Relaxed point defects in SnAs2 (Pa-3)

Each is one defect in a periodic cell, named by the atoms that it adds and removes. Nearby atoms may have rearranged, and its site needn't be the most stable one. Unless it was free, the lattice is the bulk crystal's, which may come from another functional.

One Sn vacancy (As32Sn15), relaxed in r2SCAN+rVV10:
47
Lattice="6.5898 -6.5898 -6.5898 6.5898 6.5898 -6.5898 6.5898 6.5898 6.5898" pbc="T T T"
As 10.567 -2.6 -9.198
As 12.521 0.649 -9.226
As 10.572 3.977 -9.19
As 9.206 0.658 -7.328
As 13.842 3.962 -7.325
As 7.218 4.195 -7.208
Sn 6.59 0 -6.59
Sn 9.779 3.303 -6.608
Sn 16.483 3.4 -6.554
As 17.375 5.971 -5.962
As 10.551 -0.735 -5.928
As 5.941 2.636 -5.931
As 12.442 2.616 -5.931
As 10.543 5.931 -5.941
As 7.208 5.962 -4.195
As 7.325 -0.662 -3.962
As 9.19 2.608 -3.977
As 13.838 5.852 -3.973
Sn 6.554 -3.303 -3.4
Sn 16.482 6.572 -3.4
Sn 9.989 0.036 -3.287
Sn 13.162 3.19 -3.287
Sn 6.608 3.4 -3.303
Sn 9.78 6.554 -3.303
Sn 3.287 0.018 -3.19
Sn 13.215 9.893 -3.19
As 5.931 0.738 -2.616
As 10.579 3.982 -2.613
As 12.445 7.252 -2.628
As 12.561 0.628 -2.395
As 7.328 3.973 -0.658
As 13.829 3.953 -0.659
As 9.218 7.325 -0.662
As 2.395 0.619 -0.628
As 9.226 0.659 -0.649
Sn 6.59 0 0
Sn 3.287 3.19 -0.036
Sn 9.99 3.287 0.018
Sn 6.59 6.59 0
As 12.552 2.395 0.619
As 5.928 2.628 0.735
As 10.563 5.931 0.738
As 2.607 2.607 2.607
As 9.198 2.613 2.6
As 7.248 5.941 2.636
As 9.203 9.19 2.608
As 3.983 3.983 3.983
